Relaxed structures: P-6m2 MoP(10-10) on Fm-3m NaF(100)

1 cell of MoP(10-10) on 1 of NaF(100), with [1-210] along [011]; the film is strained by +1.1% and −0.5% in the plane and −0.3% along its normal. The learned potential PET-MAD placed the film on the substrate, for up to three pairs of terminations. DFT then relaxed up to 6 Å on each side of the interface, with the rest of the substrate held and the rest of the film rigid, and the same atoms of each slab alone.

The interface (8 F, 5 Mo, 8 Na and 5 P atoms), relaxed in r2SCAN+rVV10:
26
Lattice="3.2144 0 0 0 3.2144 0 0 0 44.8" pbc="T T F"
Na 1.608 1.604 7.013
F 0.002 3.213 6.976
Na 0.006 0.003 9.287
F 1.615 1.611 9.293
F 0 0 11.581
Na 1.607 1.607 11.581
Na 0 0 13.854
F 1.607 1.607 13.854
F 0 0 16.127
Na 1.607 1.607 16.127
Na 3.212 0.002 18.412
F 1.605 1.61 18.406
F 3.209 0.008 20.689
Na 1.602 1.615 20.695
Na 3.209 0.014 22.974
F 1.601 1.623 22.969
P 1.626 0.133 25.938
Mo 0.018 1.742 26.987
P 0.018 0.136 28.783
Mo 1.625 1.744 29.722
P 1.626 0.138 31.57
Mo 0.018 1.745 32.499
P 0.018 0.139 34.36
Mo 1.625 1.748 35.279
P 1.625 0.141 37.181
Mo 0.016 1.75 37.875

The strained slab of P-6m2 MoP(10-10) alone (5 Mo and 5 P atoms), relaxed in r2SCAN+rVV10:
10
Lattice="3.2144 0 0 0 3.2144 0 0 0 25.6" pbc="T T F"
P 1.627 0.157 6.797
Mo 0.02 1.764 7.849
P 0.02 0.157 9.646
Mo 1.627 1.764 10.584
P 1.627 0.157 12.432
Mo 0.02 1.764 13.362
P 0.019 0.159 15.222
Mo 1.626 1.768 16.141
P 1.626 0.161 18.044
Mo 0.018 1.77 18.737
